Relaxed point defects in InSbGaAs (P3m1)

Each is one defect in a periodic cell, named by the atoms that it adds and removes. Nearby atoms may have rearranged, and its site needn't be the most stable one. Unless it was free, the lattice is the bulk crystal's, which may come from another functional.

One interstitial Ga atom (As24Ga25In24Sb24, charge +1), relaxed in r2SCAN+rVV10:
97
Lattice="0 0 14.1751 12.8803 7.4364 0 0 14.8728 0" pbc="T T T"
In 2.149 6.192 -0.001
Sb 0.013 2.503 2.814
Sb 4.382 2.53 2.796
Sb 2.164 6.19 2.825
Sb 6.456 6.214 2.82
Sb 10.727 6.194 2.816
Sb 0.012 9.831 2.796
Sb 4.287 9.919 2.82
Sb 8.519 9.966 2.796
Sb 2.174 13.632 2.814
Sb 10.736 13.625 2.821
Sb 6.444 13.651 2.824
Sb 8.61 17.353 2.821
Ga 2.249 1.301 3.673
Ga 0.002 4.977 3.734
Ga 4.306 4.983 3.735
Ga 8.575 4.952 3.73
Ga 2.163 8.656 3.735
Ga 6.412 8.681 3.73
Ga 10.648 8.733 3.672
Ga 0.004 12.294 3.671
Ga 4.311 12.387 3.735
Ga 8.576 12.422 3.734
Ga 6.464 16.112 3.736
Ga 10.724 16.09 3.731
Ga 0.016 14.878 4.881
As -0.001 4.978 6.187
As 4.291 4.964 6.188
As 2.154 8.675 6.186
As 6.429 8.669 6.179
As 10.719 8.683 6.186
As 0 12.375 6.185
As 4.314 12.378 6.187
As 8.59 12.4 6.184
As 2.162 16.119 6.19
As 6.442 16.102 6.189
As 10.724 16.103 6.179
As 8.565 19.815 6.183
In 0 2.531 7.126
In 4.337 2.503 7.105
In 2.151 6.201 7.09
In 6.437 6.198 7.089
In 4.296 9.904 7.094
In 8.544 9.935 7.1
In 2.195 13.602 7.126
In 6.449 13.63 7.092
In 10.73 13.634 7.092
In 8.588 17.341 7.088
In 12.876 17.302 7.101
In 10.686 21.041 7.121
Sb 0.009 2.488 9.938
Sb 4.309 2.49 9.922
Sb 2.154 6.202 9.909
Sb 6.449 6.206 9.907
Sb 10.739 6.204 9.933
Sb 0.009 9.917 9.918
Sb 4.3 9.923 9.911
Sb 8.588 9.93 9.917
Sb 2.158 13.641 9.938
Sb 6.446 13.643 9.91
Sb 10.742 13.639 9.91
Sb 8.597 17.361 9.907
Ga 2.157 1.251 10.822
Ga 0 4.973 10.824
Ga 4.294 4.971 10.814
Ga 8.579 4.959 10.82
Ga 2.153 8.675 10.812
Ga 6.434 8.679 10.811
Ga 10.723 8.687 10.82
Ga 0 12.391 10.82
Ga 4.303 12.395 10.824
Ga 8.585 12.41 10.814
Ga 6.449 16.115 10.814
Ga 10.728 16.114 10.81
As 4.291 4.96 13.271
As 2.149 8.666 13.269
As 6.43 8.667 13.267
As 10.721 8.675 13.28
As 4.295 12.387 13.282
As 8.583 12.398 13.27
As 12.878 12.394 13.282
As 2.149 16.11 13.282
As 6.444 16.105 13.271
As 10.724 16.103 13.267
As 8.578 19.822 13.279
As 12.875 19.818 13.281
In 8.569 9.919 14.149
In 12.878 17.329 14.147
In 4.305 17.354 14.149
In 6.438 6.194 14.171
In 4.291 9.907 14.17
In 12.878 9.911 14.153
In 2.146 13.627 14.154
In 6.441 13.631 14.174
In 10.73 13.629 14.171
In 8.587 17.344 14.172
In 10.729 21.064 14.153

Sb in place of one In atom (As24Ga24In23Sb25, charge +2), relaxed in r2SCAN+rVV10:
96
Lattice="0 0 14.1751 12.8803 7.4364 0 0 14.8728 0" pbc="T T T"
Sb 0 2.473 0.028
In 4.336 2.535 0.041
In 2.219 6.199 0.038
In 6.462 6.203 0.025
In 0.003 9.891 0.027
In 4.297 9.913 0.013
In 8.557 9.963 0.039
In 2.118 13.573 0.041
In 6.425 13.64 0.025
In 10.672 13.628 0.042
In 8.594 17.346 0.013
In 10.764 21.01 0.043
Sb 4.315 2.491 2.85
Sb 2.17 6.213 2.848
Sb 6.434 6.193 2.844
Sb 4.288 9.911 2.835
Sb 8.55 9.922 2.85
Sb 6.438 13.628 2.844
Sb 8.579 17.348 2.835
Sb 12.872 17.35 2.846
Sb 12.873 9.914 2.905
Sb 2.141 13.599 2.852
Sb 10.7 13.648 2.852
Sb 10.723 21.031 2.853
Ga 10.65 8.628 3.717
Ga 12.87 12.472 3.713
Ga 2.201 16.069 3.714
Ga 8.551 4.936 3.755
Ga 4.291 4.959 3.774
Ga 2.134 8.694 3.752
Ga 6.403 8.659 3.755
Ga 4.298 12.375 3.751
Ga 8.563 12.39 3.777
Ga 6.444 16.095 3.752
Ga 10.715 16.129 3.753
Ga 12.864 19.812 3.779
As 0 4.954 6.173
As 4.299 4.957 6.223
As 2.149 8.671 6.206
As 6.436 8.673 6.209
As 10.731 8.67 6.176
As 0 12.382 6.228
As 4.29 12.387 6.206
As 8.579 12.392 6.227
As 2.145 16.108 6.174
As 6.44 16.11 6.206
As 10.729 16.106 6.207
As 8.587 19.822 6.209
In 0.002 2.476 7.043
In 2.148 6.193 7.09
In 6.453 6.199 7.103
In 0.002 9.897 7.102
In 4.295 9.912 7.109
In 8.588 9.908 7.094
In 2.15 13.632 7.094
In 6.43 13.635 7.102
In 10.739 13.627 7.093
In 4.294 17.347 7.089
In 8.589 17.346 7.109
In 10.734 21.065 7.092
Sb 4.291 2.477 9.921
Sb 2.144 6.198 9.922
Sb 6.444 6.2 9.924
Sb 10.727 6.196 9.922
Sb 4.291 9.919 9.934
Sb 8.583 9.91 9.924
Sb 12.878 9.914 9.871
Sb 2.142 13.635 9.925
Sb 6.433 13.634 9.923
Sb 10.737 13.63 9.926
Sb 8.585 17.35 9.934
Sb 12.875 17.346 9.923
Ga 2.119 1.25 10.78
Ga 4.288 4.957 10.8
Ga 8.575 4.955 10.828
Ga 2.132 8.675 10.823
Ga 6.428 8.67 10.828
Ga 10.743 8.681 10.777
Ga 4.282 12.396 10.827
Ga 8.574 12.39 10.803
Ga 12.875 12.367 10.78
Ga 6.427 16.106 10.825
Ga 10.724 16.107 10.827
Ga 12.867 19.824 10.805
As 2.149 1.239 13.291
As 0.004 4.954 13.292
As 4.321 4.971 13.26
As 8.597 4.963 13.287
As 2.141 8.659 13.281
As 6.455 8.675 13.286
As 10.728 8.667 13.285
As 4.281 12.404 13.285
As 8.561 12.403 13.264
As 6.425 16.112 13.284
As 10.741 16.089 13.285
As 12.878 19.797 13.266

Ga in place of one Sb atom (As24Ga25In24Sb23, charge -2), relaxed in r2SCAN+rVV10:
96
Lattice="0 0 14.1751 12.8803 7.4364 0 0 14.8728 0" pbc="T T T"
In 2.106 6.177 0.026
In 6.425 6.188 0.012
In 10.724 6.229 0.028
In 4.286 9.91 0.01
In 8.609 9.891 0.026
In 6.444 13.624 0.015
In 10.761 13.618 0.024
In 2.147 13.663 0.026
In 4.256 17.324 0.024
In 8.58 17.347 0.009
In 12.874 17.358 0.011
In 12.87 9.907 0.278
Sb 6.442 6.202 2.842
Sb 0.005 9.923 2.841
Sb 4.305 9.917 2.839
Sb 6.447 13.639 2.843
Sb 4.265 17.327 2.849
Sb 8.593 17.368 2.839
Ga 0.016 2.494 2.873
Sb 2.106 6.188 2.852
Sb 10.738 6.258 2.853
Sb 8.633 9.894 2.851
Sb 10.778 13.636 2.851
Sb 2.167 13.681 2.852
Ga 1.963 1.343 3.677
Ga 4.267 4.95 3.706
Ga 8.605 4.977 3.732
Ga 2.15 8.663 3.725
Ga 6.457 8.692 3.732
Ga 10.92 8.795 3.682
Ga 12.866 12.195 3.675
Ga -0.001 12.419 3.706
Ga 4.278 12.401 3.728
Ga 8.602 12.389 3.706
Ga 6.426 16.132 3.725
Ga 10.725 16.108 3.728
As 2.136 1.234 6.172
As 4.277 4.946 6.185
As 2.139 8.666 6.198
As 6.438 8.671 6.204
As 10.733 8.674 6.175
As 4.283 12.388 6.201
As 8.587 12.386 6.185
As 12.87 12.386 6.172
As 6.428 16.11 6.198
As 10.726 16.102 6.201
As 8.584 19.827 6.204
As 12.875 19.832 6.186
In 4.263 2.462 7.094
In 2.12 6.175 7.092
In 6.424 6.184 7.091
In 10.735 6.216 7.095
In 4.288 9.908 7.097
In 8.607 9.902 7.095
In 12.878 9.911 7.094
In 6.444 13.624 7.088
In 10.748 13.612 7.095
In 2.14 13.651 7.095
In 8.58 17.344 7.097
In 12.875 17.355 7.089
Sb 0.006 2.489 9.923
Sb 4.296 2.489 9.924
Sb 2.152 6.203 9.921
Sb 6.442 6.205 9.924
Sb 10.742 6.208 9.923
Sb 0.005 9.93 9.923
Sb 4.298 9.924 9.928
Sb 8.595 9.926 9.922
Sb 2.151 13.644 9.923
Sb 6.448 13.641 9.922
Sb 10.74 13.639 9.924
Sb 8.591 17.36 9.927
Ga 2.14 1.249 10.845
Ga 4.286 4.963 10.84
Ga 8.587 4.969 10.831
Ga 2.14 8.679 10.83
Ga 6.442 8.686 10.831
Ga 10.733 8.685 10.842
Ga 4.287 12.405 10.83
Ga 8.586 12.401 10.84
Ga 12.877 12.399 10.846
Ga 6.431 16.12 10.831
Ga 10.732 16.115 10.829
Ga 12.877 19.843 10.841
As 2.092 1.258 13.288
As 4.272 4.946 13.299
As 8.583 4.958 13.29
As 2.136 8.666 13.288
As 6.437 8.673 13.289
As 10.766 8.696 13.28
As 12.872 12.337 13.289
As 4.284 12.393 13.289
As 8.592 12.384 13.298
As 6.425 16.108 13.289
As 10.727 16.105 13.287
As 12.873 19.841 13.299

Ga in place of one As atom (As23Ga25In24Sb24, charge -2), relaxed in r2SCAN+rVV10:
96
Lattice="0 0 14.1751 12.8803 7.4364 0 0 14.8728 0" pbc="T T T"
In 2.138 6.197 0.029
In 6.432 6.193 0.013
In 10.724 6.192 0.026
In 4.286 9.913 0.011
In 8.581 9.911 0.011
In 6.437 13.625 0.028
In 10.73 13.627 0.014
In 8.579 17.347 0.016
In 12.875 17.351 0.013
Sb 0.016 2.489 2.795
Sb 4.286 2.481 2.796
Sb 6.443 6.207 2.838
Sb 0.007 9.931 2.836
Sb 4.298 9.931 2.834
Sb 8.597 9.929 2.837
Sb 10.742 13.644 2.835
Sb 2.152 13.661 2.8
Sb 8.585 17.365 2.839
Sb 2.151 6.199 2.853
Sb 10.749 6.216 2.851
Sb 6.436 13.649 2.851
Ga 8.59 4.973 3.748
Ga 2.145 8.681 3.745
Ga 6.438 8.688 3.737
Ga 8.58 12.41 3.746
Ga 10.73 16.125 3.738
Ga 2.14 1.253 3.775
Ga 4.297 4.941 3.756
Ga 10.748 8.703 3.759
Ga 0.019 12.411 3.76
Ga 4.266 12.41 3.759
Ga 12.87 12.382 3.76
Ga 6.418 16.137 3.758
Ga 2.13 1.228 6.153
As 4.313 4.938 6.215
As 8.588 4.958 6.208
As 2.141 8.659 6.206
As 6.432 8.662 6.193
As 10.709 8.704 6.218
As 0.012 12.366 6.218
As 4.27 12.351 6.217
As 8.568 12.399 6.207
As 12.831 12.395 6.216
As 6.437 16.142 6.215
As 10.722 16.114 6.194
In 0.085 2.428 7.053
In 2.141 6.159 7.061
In 6.433 6.195 7.088
In 10.751 6.21 7.063
In 4.296 9.892 7.088
In 8.564 9.913 7.083
In 6.404 13.648 7.062
In 10.717 13.646 7.088
In 2.15 13.729 7.054
In 4.185 17.285 7.072
In 8.588 17.345 7.09
In 12.869 17.337 7.084
Sb 4.321 2.501 9.92
Sb 2.154 6.197 9.906
Sb 6.448 6.208 9.923
Sb 10.75 6.214 9.906
Sb 0.009 9.926 9.92
Sb 4.301 9.927 9.922
Sb 8.595 9.927 9.92
Sb 12.874 9.936 9.908
Sb 2.155 13.63 9.909
Sb 10.74 13.646 9.922
Sb 6.44 13.651 9.907
Sb 8.596 17.363 9.924
Ga 2.145 1.25 10.811
Ga 4.292 4.958 10.829
Ga 8.596 4.973 10.82
Ga 2.147 8.673 10.817
Ga 6.44 8.686 10.823
Ga 10.745 8.692 10.823
Ga 0.01 12.411 10.822
Ga 4.283 12.412 10.824
Ga 8.577 12.409 10.817
Ga 12.879 12.392 10.823
Ga 6.433 16.126 10.83
Ga 10.735 16.123 10.827
As 2.136 1.234 13.281
As 4.28 4.971 13.285
As 8.578 4.954 13.284
As 2.138 8.672 13.282
As 6.431 8.672 13.285
As 10.712 8.661 13.278
As 4.3 12.387 13.28
As 8.579 12.39 13.282
As 12.876 12.406 13.28
As 6.445 16.096 13.286
As 10.725 16.108 13.29
As 12.855 19.823 13.277
In 12.858 9.92 14.166
In 2.138 13.611 14.169
In 4.299 17.353 14.166
